Relaxed structures from a DFT study of the etch step (*N)2(*NH)SiF + MeOH(g) → (*N)2SiF(OCH3)···*NH2 (MeOH adding across the Si-N back bond (to *NH)) on β-Si3N4(0001) with 6.0 NH2 and 6.0 NH per nm²

They can include metastable forms and reference structures, such as a clean host or a free molecule. Learned potentials proposed many of the starting structures, and made any amorphous part.

A slab (CFH47N68OSi45), relaxed in r2SCAN+rVV10 with the first 60 atoms held:
163
Lattice="13.1581 0 0 -6.5791 11.3953 0 0 0 25" pbc="T T F"
H 10.907 0.976 6
H 6.859 1.361 6
H 1.971 1.461 6
H 4.328 4.775 6
H 0.28 5.159 6
H 8.55 5.26 6
H -2.251 8.573 6
H 6.859 8.958 6
H 1.971 9.058 6
H 4.546 1.866 6.36
H -0.657 2.727 6.36
H 9.269 3.005 6.359
H -2.033 5.664 6.36
H 5.922 6.525 6.36
H 2.689 6.803 6.359
H 4.546 9.463 6.36
H -0.657 10.323 6.36
H -3.89 10.602 6.359
N 8.772 0 7.197
Si 10.487 0.212 7.197
Si 7.731 1.379 7.197
Si 1.52 2.207 7.197
N -0.203 2.392 7.197
N 4.609 2.426 7.197
N 8.752 2.779 7.197
N 2.193 3.798 7.197
Si 3.908 4.011 7.197
Si 1.152 5.177 7.197
Si 8.099 6.006 7.197
N -1.97 6.225 7.197
N 6.376 6.191 7.197
N 2.173 6.577 7.197
N -4.386 7.597 7.197
Si -2.672 7.809 7.197
Si 7.731 8.975 7.197
Si 1.52 9.804 7.197
N -0.203 9.989 7.197
N 4.609 10.023 7.197
N -4.406 10.375 7.197
N 4.386 0 8.649
N 10.985 1.02 8.649
N 1.97 1.372 8.649
N 6.783 1.406 8.649
Si 5.059 1.591 8.649
Si -1.152 2.42 8.649
Si 9.251 3.586 8.649
N -2.193 3.799 8.649
N 4.406 4.818 8.649
N 0.203 5.205 8.649
N 8.549 5.171 8.649
Si -1.52 5.389 8.649
Si 5.427 6.218 8.649
Si 2.672 7.384 8.649
N 4.386 7.597 8.649
N -2.173 8.617 8.649
N 1.97 8.969 8.649
N 6.782 9.003 8.649
Si 5.059 9.188 8.649
Si -1.152 10.017 8.649
Si -3.908 11.183 8.649
N 8.774 -0.001 10.125
Si 10.492 0.199 10.1
Si 7.738 1.385 10.102
Si 1.508 2.216 10.089
N -0.219 2.392 10.099
N 4.618 2.413 10.097
N 8.761 2.79 10.097
N 2.193 3.804 10.124
Si 3.915 3.999 10.101
Si 1.16 5.195 10.1
Si 8.086 6.01 10.099
N -1.961 6.211 10.095
N 6.36 6.185 10.095
N 2.18 6.596 10.098
N -4.385 7.597 10.122
Si -2.666 7.798 10.102
Si 7.737 8.983 10.102
Si 1.506 9.803 10.108
N -0.22 9.99 10.094
N 4.62 10.01 10.097
N -4.403 10.389 10.096
N 1.968 1.388 11.537
Si 9.248 3.607 11.549
N 10.986 1.004 11.557
N 6.795 1.407 11.555
Si 5.077 1.58 11.556
Si -1.163 2.404 11.562
N 4.409 4.798 11.558
N 0.216 5.215 11.554
N 8.546 5.185 11.551
Si -1.504 5.39 11.557
Si 5.416 6.204 11.557
Si 2.664 7.411 11.562
N -2.177 8.604 11.552
N 1.954 8.981 11.564
N 6.797 8.995 11.554
Si 5.081 9.18 11.555
Si -1.166 10.005 11.555
Si -3.918 11.195 11.558
N 4.38 -0.001 11.652
N -2.188 3.798 11.663
N 4.387 7.595 11.653
N 4.566 2.456 12.937
N 8.715 2.739 12.922
N 6.423 6.201 12.939
N -2.01 6.264 12.934
N 2.172 6.527 12.94
N -0.159 10.001 12.926
N 4.586 10.06 12.933
N -4.455 10.348 12.934
Si 10.467 0.216 13.015
Si 7.717 1.355 13.025
Si 1.543 2.232 12.967
N -0.149 2.411 12.957
Si 3.9 4.028 13.023
Si 1.145 5.17 13.016
Si 8.121 6.017 13.01
Si -2.68 7.84 13.025
Si 7.713 8.966 13.03
Si 1.532 9.8 13.052
N 8.771 0.002 13.169
N 2.193 3.802 13.167
N -4.383 7.603 13.175
H -0.452 3.142 13.604
H -2.379 5.631 13.639
H 2.924 6.484 13.627
H 6.097 6.897 13.612
H 4.316 1.829 13.694
H 9.277 2.979 13.728
H 4.308 9.438 13.686
H -3.841 10.482 13.73
H -0.55 10.577 13.665
F 2.023 1.407 14.258
H 11.957 1.301 14.443
N 4.324 4.921 14.435
N 0.142 5.073 14.423
N 8.652 5.178 14.442
N -2.227 8.71 14.443
N 6.735 8.829 14.44
N 11.012 0.935 14.508
N 6.761 1.312 14.456
N 1.939 9.015 14.506
H 5.293 5.165 14.573
H -0.487 5.845 14.592
H 1.805 8.022 14.598
H -1.245 8.834 14.643
H 6.167 2.088 14.702
H 8.125 4.351 14.69
H 6.051 9.523 14.706
H 10.418 1.641 14.92
H 8.713 5.791 15.245
H 2.605 9.388 15.171
H 7.181 0.873 15.262
H 3.881 4.617 15.29
H 0.641 4.819 15.264
H -2.744 8.472 15.276
H 7.22 8.48 15.254
H 4.398 10.96 15.618
O 4.342 10.091 16.097
H 6.145 10.453 17.083
C 5.104 10.169 17.284
H 5.102 9.182 17.75
H 4.683 10.885 17.999

A slab (CFH47N68OSi45), relaxed in r2SCAN+rVV10 with the first 60 atoms held:
163
Lattice="13.1581 0 0 -6.5791 11.3953 0 0 0 25" pbc="T T F"
H 10.907 0.976 6
H 6.859 1.361 6
H 1.971 1.461 6
H 4.328 4.775 6
H 0.28 5.159 6
H 8.55 5.26 6
H -2.251 8.573 6
H 6.859 8.958 6
H 1.971 9.058 6
H 4.546 1.866 6.36
H -0.657 2.727 6.36
H 9.269 3.005 6.359
H -2.033 5.664 6.36
H 5.922 6.525 6.36
H 2.689 6.803 6.359
H 4.546 9.463 6.36
H -0.657 10.323 6.36
H -3.89 10.602 6.359
N 8.772 0 7.197
Si 10.487 0.212 7.197
Si 7.731 1.379 7.197
Si 1.52 2.207 7.197
N -0.203 2.392 7.197
N 4.609 2.426 7.197
N 8.752 2.779 7.197
N 2.193 3.798 7.197
Si 3.908 4.011 7.197
Si 1.152 5.177 7.197
Si 8.099 6.006 7.197
N -1.97 6.225 7.197
N 6.376 6.191 7.197
N 2.173 6.577 7.197
N -4.386 7.597 7.197
Si -2.672 7.809 7.197
Si 7.731 8.975 7.197
Si 1.52 9.804 7.197
N -0.203 9.989 7.197
N 4.609 10.023 7.197
N -4.406 10.375 7.197
N 4.386 0 8.649
N 10.985 1.02 8.649
N 1.97 1.372 8.649
N 6.783 1.406 8.649
Si 5.059 1.591 8.649
Si -1.152 2.42 8.649
Si 9.251 3.586 8.649
N -2.193 3.799 8.649
N 4.406 4.818 8.649
N 0.203 5.205 8.649
N 8.549 5.171 8.649
Si -1.52 5.389 8.649
Si 5.427 6.218 8.649
Si 2.672 7.384 8.649
N 4.386 7.597 8.649
N -2.173 8.617 8.649
N 1.97 8.969 8.649
N 6.782 9.003 8.649
Si 5.059 9.188 8.649
Si -1.152 10.017 8.649
Si -3.908 11.183 8.649
N 8.771 0.001 10.127
Si 10.492 0.2 10.102
Si 7.739 1.391 10.101
Si 1.508 2.216 10.085
N -0.218 2.389 10.1
N 4.616 2.415 10.095
N 8.762 2.793 10.096
N 2.192 3.804 10.125
Si 3.914 4.002 10.102
Si 1.158 5.194 10.102
Si 8.086 6.005 10.102
N -1.961 6.209 10.097
N 6.36 6.187 10.095
N 2.18 6.593 10.096
N -4.386 7.595 10.127
Si -2.666 7.796 10.102
Si 7.737 8.983 10.103
Si 1.505 9.806 10.102
N -0.22 9.99 10.096
N 4.617 10.01 10.095
N -4.401 10.389 10.096
N 1.976 1.39 11.529
N 10.983 1.002 11.557
N 6.793 1.42 11.554
Si 5.074 1.584 11.553
Si -1.16 2.396 11.567
Si 9.252 3.601 11.56
N 4.409 4.803 11.557
N 0.216 5.215 11.558
N 8.537 5.175 11.556
Si -1.505 5.386 11.562
Si 5.417 6.209 11.558
Si 2.667 7.405 11.558
N 4.386 7.598 11.65
N -2.175 8.603 11.554
N 1.951 8.976 11.555
N 6.794 9.009 11.554
Si 5.077 9.186 11.557
Si -1.166 10.003 11.557
Si -3.915 11.195 11.557
N 4.384 -0.001 11.654
N -2.184 3.793 11.664
Si 1.549 2.242 12.95
N 4.559 2.459 12.932
N 8.751 2.726 12.94
N 6.421 6.214 12.941
N -2.014 6.26 12.939
N 2.167 6.532 12.94
N -0.16 10.007 12.938
N 4.571 10.057 12.936
N -4.442 10.35 12.941
Si 10.471 0.226 13.024
Si 7.722 1.364 13.016
N -0.14 2.371 12.956
Si 3.9 4.034 13.023
Si 1.138 5.173 13.023
Si 8.119 6.013 13.018
Si -2.687 7.833 13.022
Si 7.713 8.968 13.026
Si 1.536 9.804 13.021
N 8.763 0 13.172
N 2.193 3.808 13.17
N -4.39 7.605 13.174
H 9.506 2.684 13.625
H -2.423 5.63 13.628
H 2.914 6.503 13.633
H 6.088 6.9 13.619
H 4.208 9.426 13.647
H -0.517 10.657 13.635
H 4.31 1.832 13.688
H -0.5 3.01 13.663
H -3.748 10.387 13.683
F 2.076 1.417 14.239
N 10.887 1.119 14.444
N 6.727 1.31 14.434
N 4.331 4.919 14.438
N 0.147 5.081 14.433
N 8.686 5.186 14.426
N -2.249 8.728 14.433
N 6.722 8.878 14.438
N 2.095 8.982 14.432
H 6.156 2.121 14.626
H 8.379 4.234 14.566
H 5.303 5.151 14.579
H -0.52 5.822 14.591
H 1.773 8.04 14.597
H -1.269 8.899 14.599
H 6.122 9.667 14.635
H 11.864 1.102 14.708
H 10.341 0.818 15.242
H 0.93 0.262 15.287
H 7.227 1.025 15.265
H 3.885 4.612 15.29
H 0.637 4.83 15.28
H 8.627 5.723 15.28
H -2.724 8.441 15.277
H 7.246 8.645 15.272
H 2.097 9.531 15.279
O 0.328 0.233 16.042
H 0.111 2.314 16.092
C 0.444 1.475 16.717
H 1.472 1.673 17.039
H -0.198 1.427 17.596

A slab (CFH47N68OSi45), relaxed in r2SCAN+rVV10 with the first 60 atoms held:
163
Lattice="13.1581 0 0 -6.5791 11.3953 0 0 0 25" pbc="T T F"
H 10.907 0.976 6
H 6.859 1.361 6
H 1.971 1.461 6
H 4.328 4.775 6
H 0.28 5.159 6
H 8.55 5.26 6
H -2.251 8.573 6
H 6.859 8.958 6
H 1.971 9.058 6
H 4.546 1.866 6.36
H -0.657 2.727 6.36
H 9.269 3.005 6.359
H -2.033 5.664 6.36
H 5.922 6.525 6.36
H 2.689 6.803 6.359
H 4.546 9.463 6.36
H -0.657 10.323 6.36
H -3.89 10.602 6.359
N 8.772 0 7.197
Si 10.487 0.212 7.197
Si 7.731 1.379 7.197
Si 1.52 2.207 7.197
N -0.203 2.392 7.197
N 4.609 2.426 7.197
N 8.752 2.779 7.197
N 2.193 3.798 7.197
Si 3.908 4.011 7.197
Si 1.152 5.177 7.197
Si 8.099 6.006 7.197
N -1.97 6.225 7.197
N 6.376 6.191 7.197
N 2.173 6.577 7.197
N -4.386 7.597 7.197
Si -2.672 7.809 7.197
Si 7.731 8.975 7.197
Si 1.52 9.804 7.197
N -0.203 9.989 7.197
N 4.609 10.023 7.197
N -4.406 10.375 7.197
N 4.386 0 8.649
N 10.985 1.02 8.649
N 1.97 1.372 8.649
N 6.783 1.406 8.649
Si 5.059 1.591 8.649
Si -1.152 2.42 8.649
Si 9.251 3.586 8.649
N -2.193 3.799 8.649
N 4.406 4.818 8.649
N 0.203 5.205 8.649
N 8.549 5.171 8.649
Si -1.52 5.389 8.649
Si 5.427 6.218 8.649
Si 2.672 7.384 8.649
N 4.386 7.597 8.649
N -2.173 8.617 8.649
N 1.97 8.969 8.649
N 6.782 9.003 8.649
Si 5.059 9.188 8.649
Si -1.152 10.017 8.649
Si -3.908 11.183 8.649
N 8.773 0.001 10.131
Si 10.493 0.199 10.103
Si 7.739 1.391 10.102
Si 1.507 2.216 10.086
N -0.218 2.391 10.097
N 4.617 2.415 10.096
N 8.762 2.793 10.096
N 2.192 3.804 10.131
Si 3.915 4.001 10.103
Si 1.157 5.195 10.104
Si 8.085 6.005 10.102
N -1.959 6.211 10.095
N 6.359 6.186 10.095
N 2.179 6.594 10.096
N -4.386 7.595 10.128
Si -2.665 7.797 10.103
Si 7.737 8.983 10.102
Si 1.506 9.805 10.103
N -0.219 9.99 10.095
N 4.617 10.01 10.094
N -4.401 10.388 10.095
N 1.973 1.388 11.531
N 10.99 1.001 11.559
N 6.795 1.418 11.556
Si 5.075 1.585 11.553
Si -1.163 2.403 11.561
Si 9.249 3.604 11.558
N 4.407 4.8 11.559
N 0.217 5.216 11.561
N 8.536 5.177 11.556
Si -1.505 5.389 11.56
Si 5.417 6.207 11.558
Si 2.667 7.403 11.558
N 4.386 7.596 11.648
N -2.174 8.605 11.554
N 1.951 8.975 11.557
N 6.794 9.008 11.553
Si 5.076 9.183 11.556
Si -1.165 10.005 11.557
Si -3.912 11.194 11.555
N 4.385 0.001 11.651
N -2.187 3.797 11.657
N -0.147 2.402 12.949
N 4.557 2.458 12.932
N 8.752 2.726 12.938
N 6.425 6.218 12.936
N -2.023 6.262 12.932
N 2.175 6.525 12.939
N -0.158 10.012 12.937
N 4.563 10.05 12.936
N -4.442 10.348 12.931
Si 10.475 0.224 13.023
Si 7.724 1.364 13.019
Si 1.539 2.23 12.953
Si 3.907 4.037 13.033
Si 1.134 5.176 13.034
Si 8.121 6.015 13.018
Si -2.687 7.838 13.024
Si 7.716 8.971 13.024
Si 1.536 9.804 13.023
N 8.769 0 13.185
N 2.192 3.8 13.201
N -4.39 7.608 13.179
H 9.505 2.685 13.623
H -0.473 3.096 13.624
H -2.431 5.631 13.622
H 2.925 6.491 13.629
H 6.085 6.896 13.618
H 4.169 9.416 13.629
H -0.521 10.653 13.639
H 4.324 1.831 13.693
H -3.802 10.448 13.713
F 2.021 1.41 14.256
N 10.911 1.129 14.429
N 6.729 1.317 14.438
N 4.345 4.921 14.435
N 0.135 5.093 14.43
N 8.685 5.184 14.425
N -2.237 8.72 14.438
N 6.718 8.886 14.432
N 2.095 8.976 14.432
H 11.89 1.316 14.586
H 6.168 2.136 14.631
H 8.373 4.234 14.564
H 5.313 5.164 14.575
H -0.549 5.824 14.556
H 1.781 8.029 14.586
H -1.253 8.875 14.6
H 6.086 9.659 14.589
H 10.453 0.831 15.279
H 7.232 1.034 15.268
H 2.183 3.397 15.33
H 3.857 4.7 15.295
H 0.595 4.848 15.298
H 8.635 5.72 15.28
H -2.703 8.417 15.281
H 7.226 8.659 15.276
H 2.069 9.518 15.283
O 2.216 3.682 16.258
H 3.517 2.139 16.802
H 1.789 1.761 16.955
C 2.535 2.553 17.058
H 2.556 2.89 18.094

A slab (CFH47N68OSi45), relaxed in r2SCAN+rVV10 with the first 60 atoms held:
163
Lattice="13.1581 0 0 -6.5791 11.3953 0 0 0 25" pbc="T T F"
H 10.907 0.976 6
H 6.859 1.361 6
H 1.971 1.461 6
H 4.328 4.775 6
H 0.28 5.159 6
H 8.55 5.26 6
H -2.251 8.573 6
H 6.859 8.958 6
H 1.971 9.058 6
H 4.546 1.866 6.36
H -0.657 2.727 6.36
H 9.269 3.005 6.359
H -2.033 5.664 6.36
H 5.922 6.525 6.36
H 2.689 6.803 6.359
H 4.546 9.463 6.36
H -0.657 10.323 6.36
H -3.89 10.602 6.359
N 8.772 0 7.197
Si 10.487 0.212 7.197
Si 7.731 1.379 7.197
Si 1.52 2.207 7.197
N -0.203 2.392 7.197
N 4.609 2.426 7.197
N 8.752 2.779 7.197
N 2.193 3.798 7.197
Si 3.908 4.011 7.197
Si 1.152 5.177 7.197
Si 8.099 6.006 7.197
N -1.97 6.225 7.197
N 6.376 6.191 7.197
N 2.173 6.577 7.197
N -4.386 7.597 7.197
Si -2.672 7.809 7.197
Si 7.731 8.975 7.197
Si 1.52 9.804 7.197
N -0.203 9.989 7.197
N 4.609 10.023 7.197
N -4.406 10.375 7.197
N 4.386 0 8.649
N 10.985 1.02 8.649
N 1.97 1.372 8.649
N 6.783 1.406 8.649
Si 5.059 1.591 8.649
Si -1.152 2.42 8.649
Si 9.251 3.586 8.649
N -2.193 3.799 8.649
N 4.406 4.818 8.649
N 0.203 5.205 8.649
N 8.549 5.171 8.649
Si -1.52 5.389 8.649
Si 5.427 6.218 8.649
Si 2.672 7.384 8.649
N 4.386 7.597 8.649
N -2.173 8.617 8.649
N 1.97 8.969 8.649
N 6.782 9.003 8.649
Si 5.059 9.188 8.649
Si -1.152 10.017 8.649
Si -3.908 11.183 8.649
N 8.772 0.001 10.13
Si 10.493 0.2 10.103
Si 7.739 1.391 10.102
Si 1.508 2.217 10.085
N -0.218 2.39 10.098
N 4.617 2.415 10.096
N 8.762 2.793 10.096
N 2.192 3.804 10.124
Si 3.913 4.002 10.102
Si 1.157 5.194 10.104
Si 8.085 6.005 10.103
N -1.96 6.21 10.096
N 6.359 6.187 10.096
N 2.18 6.593 10.095
N -4.386 7.595 10.128
Si -2.665 7.796 10.102
Si 7.736 8.983 10.102
Si 1.506 9.806 10.102
N -0.219 9.99 10.095
N 4.617 10.01 10.095
N -4.401 10.388 10.094
N 1.975 1.386 11.529
N 10.988 1.001 11.56
N 6.794 1.418 11.556
Si 5.075 1.585 11.554
Si -1.163 2.402 11.561
Si 9.25 3.604 11.559
N 4.406 4.801 11.558
N 0.218 5.216 11.559
N 8.535 5.176 11.557
Si -1.501 5.389 11.562
Si 5.415 6.206 11.56
Si 2.665 7.402 11.558
N -2.175 8.605 11.554
N 1.954 8.977 11.556
N 6.793 9.007 11.553
Si 5.075 9.184 11.558
Si -1.165 10.004 11.557
Si -3.913 11.193 11.554
N 4.385 0.001 11.653
N -2.186 3.796 11.661
N 4.384 7.596 11.652
Si 1.542 2.238 12.946
N -0.146 2.383 12.949
N 4.557 2.459 12.933
N 8.749 2.728 12.939
N 6.42 6.209 12.942
N -2.02 6.263 12.934
N 2.16 6.531 12.937
N -0.157 10.012 12.936
N 4.567 10.053 12.94
N -4.44 10.345 12.932
Si 10.479 0.228 13.029
Si 7.725 1.362 13.017
Si 3.893 4.033 13.025
Si 1.132 5.172 13.038
Si 8.118 6.012 13.019
Si -2.688 7.836 13.022
Si 7.716 8.969 13.022
Si 1.538 9.804 13.021
N 8.771 0 13.185
N 2.187 3.801 13.168
N 8.766 7.605 13.18
H 9.506 2.68 13.62
H -0.49 3.045 13.644
H -2.422 5.632 13.625
H 2.896 6.515 13.641
H 6.08 6.887 13.624
H 4.17 9.419 13.631
H -0.517 10.658 13.636
H 4.316 1.833 13.692
H -3.781 10.423 13.701
F 2.032 1.404 14.253
N 10.893 1.134 14.438
N 6.729 1.311 14.435
N 4.318 4.917 14.439
N 0.175 5.107 14.447
N 8.684 5.183 14.427
N -2.241 8.724 14.436
N 6.717 8.883 14.431
N 2.093 8.976 14.433
H 11.847 1.386 14.648
H 6.159 2.124 14.624
H 8.375 4.232 14.563
H 5.288 5.137 14.607
H -0.552 5.774 14.638
H 1.758 8.036 14.591
H -1.256 8.88 14.59
H 6.081 9.653 14.587
H 0.397 4.492 15.216
H 10.381 0.885 15.272
H 7.23 1.029 15.267
H 3.823 4.661 15.281
H 8.623 5.719 15.281
H -2.696 8.406 15.28
H 7.226 8.655 15.274
H 2.064 9.525 15.28
H 0.99 1.935 15.7
O 0.305 2.441 16.16
H 12.708 0.727 17.087
C -0.084 1.733 17.324
H -0.894 2.295 17.788
H 0.737 1.647 18.045

A slab (CFH47N68OSi45), relaxed in r2SCAN+rVV10 with the first 60 atoms held:
163
Lattice="13.1581 0 0 -6.5791 11.3953 0 0 0 25" pbc="T T F"
H 10.907 0.976 6
H 6.859 1.361 6
H 1.971 1.461 6
H 4.328 4.775 6
H 0.28 5.159 6
H 8.55 5.26 6
H -2.251 8.573 6
H 6.859 8.958 6
H 1.971 9.058 6
H 4.546 1.866 6.36
H -0.657 2.727 6.36
H 9.269 3.005 6.359
H -2.033 5.664 6.36
H 5.922 6.525 6.36
H 2.689 6.803 6.359
H 4.546 9.463 6.36
H -0.657 10.323 6.36
H -3.89 10.602 6.359
N 8.772 0 7.197
Si 10.487 0.212 7.197
Si 7.731 1.379 7.197
Si 1.52 2.207 7.197
N -0.203 2.392 7.197
N 4.609 2.426 7.197
N 8.752 2.779 7.197
N 2.193 3.798 7.197
Si 3.908 4.011 7.197
Si 1.152 5.177 7.197
Si 8.099 6.006 7.197
N -1.97 6.225 7.197
N 6.376 6.191 7.197
N 2.173 6.577 7.197
N -4.386 7.597 7.197
Si -2.672 7.809 7.197
Si 7.731 8.975 7.197
Si 1.52 9.804 7.197
N -0.203 9.989 7.197
N 4.609 10.023 7.197
N -4.406 10.375 7.197
N 4.386 0 8.649
N 10.985 1.02 8.649
N 1.97 1.372 8.649
N 6.783 1.406 8.649
Si 5.059 1.591 8.649
Si -1.152 2.42 8.649
Si 9.251 3.586 8.649
N -2.193 3.799 8.649
N 4.406 4.818 8.649
N 0.203 5.205 8.649
N 8.549 5.171 8.649
Si -1.52 5.389 8.649
Si 5.427 6.218 8.649
Si 2.672 7.384 8.649
N 4.386 7.597 8.649
N -2.173 8.617 8.649
N 1.97 8.969 8.649
N 6.782 9.003 8.649
Si 5.059 9.188 8.649
Si -1.152 10.017 8.649
Si -3.908 11.183 8.649
Si 10.503 0.19 10.101
Si 7.751 1.371 10.09
Si 1.507 2.187 10.146
N -0.221 2.405 10.084
N 4.628 2.424 10.092
N 8.761 2.784 10.089
N 2.191 3.782 10.133
Si 3.906 4.003 10.101
Si 1.161 5.171 10.099
Si 8.079 6.014 10.098
N -1.947 6.223 10.094
N 6.355 6.188 10.095
N 2.17 6.585 10.092
N -4.383 7.598 10.126
Si -2.664 7.806 10.104
Si 7.744 8.993 10.102
Si 1.504 9.795 10.104
N -0.219 9.991 10.097
N 4.627 10.007 10.097
N -4.391 10.393 10.102
N 2.209 11.381 10.124
N 6.826 1.373 11.539
Si 5.114 1.611 11.546
Si -1.213 2.437 11.479
Si 9.224 3.613 11.54
N 4.357 4.834 11.544
N 11.006 0.996 11.569
N 1.883 1.356 11.62
N 10.94 3.821 11.617
N 0.223 5.164 11.563
N 8.516 5.179 11.551
Si -1.495 5.4 11.551
Si 5.403 6.203 11.554
Si 2.662 7.383 11.557
N 4.379 7.596 11.649
N -2.173 8.613 11.557
N 1.944 8.958 11.559
N 6.799 8.996 11.553
Si 5.085 9.17 11.551
Si -1.173 10.026 11.558
Si -3.918 11.213 11.578
N 4.39 0.032 11.652
N -0.218 2.51 12.918
N 4.811 2.588 12.909
N 8.752 2.722 12.921
N 6.407 6.204 12.939
N -2.014 6.261 12.931
N 2.177 6.482 12.935
N -0.162 10.013 12.94
N 4.585 10.037 12.934
N -4.424 10.31 12.936
Si 10.473 0.191 13.027
Si 7.732 1.353 13.01
Si 3.909 4.024 13.02
Si 1.187 5.096 13.017
Si 8.101 6.005 13.017
Si -2.688 7.836 13.021
Si 7.721 8.951 13.023
Si 1.53 9.793 13.019
N 2.204 3.704 13.232
N 8.768 7.585 13.184
N 2.195 11.383 13.168
Si 1.617 2.039 13.268
H -0.375 3.413 13.401
H -0.716 1.911 13.582
H -2.429 5.627 13.612
H 2.933 6.456 13.62
H 6.063 6.875 13.625
H 4.19 9.403 13.627
H -0.523 10.656 13.642
H 4.579 1.962 13.669
H 9.445 2.814 13.655
H -3.768 10.405 13.704
F 2.958 1.278 13.92
N 4.296 4.944 14.436
N 0.132 5.01 14.382
N 8.657 5.161 14.427
N -2.239 8.707 14.443
N 6.722 8.862 14.435
N 2.1 8.961 14.419
N 10.986 0.993 14.468
N 6.794 1.296 14.462
H -0.53 5.754 14.541
H 8.246 4.255 14.602
H 5.268 5.146 14.616
H 1.791 8.012 14.572
H -1.257 8.878 14.596
H 6.093 9.636 14.597
O 0.805 1.504 14.712
H 6.255 2.104 14.732
H 11.894 0.823 14.884
H 10.297 1.201 15.172
H 0.52 4.631 15.232
H 7.265 0.883 15.254
H 3.812 4.645 15.271
H 8.631 5.729 15.264
H -2.698 8.399 15.288
H 7.238 8.642 15.276
H 2.113 9.497 15.274
H -4.747 11.329 15.614
C 1.412 0.918 15.841
H 2.214 1.541 16.251
H 0.64 0.8 16.61

A slab (CFH47N68OSi45), relaxed in r2SCAN+rVV10 with the first 60 atoms held:
163
Lattice="13.1581 0 0 -6.5791 11.3953 0 0 0 25" pbc="T T F"
H 10.907 0.976 6
H 6.859 1.361 6
H 1.971 1.461 6
H 4.328 4.775 6
H 0.28 5.159 6
H 8.55 5.26 6
H -2.251 8.573 6
H 6.859 8.958 6
H 1.971 9.058 6
H 4.546 1.866 6.36
H -0.657 2.727 6.36
H 9.269 3.005 6.359
H -2.033 5.664 6.36
H 5.922 6.525 6.36
H 2.689 6.803 6.359
H 4.546 9.463 6.36
H -0.657 10.323 6.36
H -3.89 10.602 6.359
N 8.772 0 7.197
Si 10.487 0.212 7.197
Si 7.731 1.379 7.197
Si 1.52 2.207 7.197
N -0.203 2.392 7.197
N 4.609 2.426 7.197
N 8.752 2.779 7.197
N 2.193 3.798 7.197
Si 3.908 4.011 7.197
Si 1.152 5.177 7.197
Si 8.099 6.006 7.197
N -1.97 6.225 7.197
N 6.376 6.191 7.197
N 2.173 6.577 7.197
N -4.386 7.597 7.197
Si -2.672 7.809 7.197
Si 7.731 8.975 7.197
Si 1.52 9.804 7.197
N -0.203 9.989 7.197
N 4.609 10.023 7.197
N -4.406 10.375 7.197
N 4.386 0 8.649
N 10.985 1.02 8.649
N 1.97 1.372 8.649
N 6.783 1.406 8.649
Si 5.059 1.591 8.649
Si -1.152 2.42 8.649
Si 9.251 3.586 8.649
N -2.193 3.799 8.649
N 4.406 4.818 8.649
N 0.203 5.205 8.649
N 8.549 5.171 8.649
Si -1.52 5.389 8.649
Si 5.427 6.218 8.649
Si 2.672 7.384 8.649
N 4.386 7.597 8.649
N -2.173 8.617 8.649
N 1.97 8.969 8.649
N 6.782 9.003 8.649
Si 5.059 9.188 8.649
Si -1.152 10.017 8.649
Si -3.908 11.183 8.649
Si 10.499 0.19 10.099
Si 7.75 1.37 10.09
Si 1.51 2.189 10.144
N -0.218 2.404 10.082
N 4.629 2.424 10.093
N 8.762 2.784 10.093
N 2.193 3.783 10.13
Si 3.908 4.003 10.1
Si 1.163 5.171 10.098
Si 8.082 6.016 10.096
N -1.946 6.225 10.093
N 6.357 6.19 10.095
N 2.171 6.586 10.093
N -4.383 7.6 10.119
Si -2.663 7.808 10.106
Si 7.743 8.99 10.101
Si 1.502 9.796 10.103
N -0.221 9.99 10.098
N 4.627 10.008 10.098
N -4.393 10.394 10.107
N 2.207 11.381 10.118
N 6.824 1.368 11.538
Si 5.115 1.611 11.546
Si -1.214 2.436 11.473
Si 9.227 3.618 11.54
N 4.361 4.837 11.542
N 8.527 5.187 11.549
Si -1.491 5.4 11.547
N 6.795 8.984 11.55
N 10.999 1.001 11.562
N 1.894 1.367 11.622
N 10.945 3.823 11.617
N 0.226 5.157 11.56
Si 5.405 6.207 11.553
Si 2.66 7.386 11.56
N -2.179 8.615 11.56
N 1.945 8.961 11.557
Si 5.083 9.174 11.555
Si -1.174 10.023 11.561
Si -3.917 11.218 11.578
N 4.39 0.032 11.655
N 4.378 7.598 11.656
N -0.215 2.481 12.914
N 4.805 2.588 12.91
N 8.735 2.736 12.917
N 6.409 6.193 12.94
N -1.996 6.268 12.923
N 2.165 6.492 12.938
N -0.159 10.018 12.944
N 4.594 10.047 12.941
N -4.449 10.32 12.936
Si 10.476 0.201 13.032
Si 7.734 1.358 13.008
Si 3.917 4.033 13.018
Si 1.181 5.101 13.018
Si 8.106 6.011 13.014
Si -2.686 7.831 13.035
Si 7.713 8.947 13.022
Si 1.536 9.801 13.016
N 2.198 11.392 13.147
N 2.212 3.719 13.225
N 8.768 7.591 13.161
Si 1.624 2.068 13.267
H -0.396 3.359 13.431
H -0.695 1.824 13.541
H -2.329 5.639 13.647
H 2.914 6.475 13.631
H 6.063 6.858 13.63
H 4.188 9.414 13.629
H -0.503 10.681 13.635
H 4.579 1.965 13.674
H 9.211 3.058 13.748
H -4.013 10.649 13.785
F 2.947 1.251 13.91
N 4.297 4.948 14.438
N 0.129 4.997 14.389
N 8.64 5.178 14.446
N 6.736 8.857 14.443
N 2.114 8.982 14.419
N 11.035 0.905 14.497
N 6.804 1.301 14.468
N -2.179 8.504 14.534
H 5.265 5.155 14.631
H -0.483 5.772 14.595
H 1.785 8.046 14.605
H -1.232 8.859 14.558
H 6.086 9.604 14.634
H 6.26 2.107 14.733
O 0.843 1.645 14.77
H 8.063 4.411 14.764
H 11.959 0.743 14.877
H 10.579 1.671 14.963
H -2.798 9.147 15.003
H 0.539 4.598 15.221
H 8.825 5.809 15.214
H 7.303 0.916 15.257
H 3.796 4.665 15.268
H 7.227 8.567 15.277
H 2.165 9.539 15.259
H 1.865 0.196 15.866
C 1.489 1.223 15.947
H 2.335 1.866 16.212
H 0.759 1.257 16.762
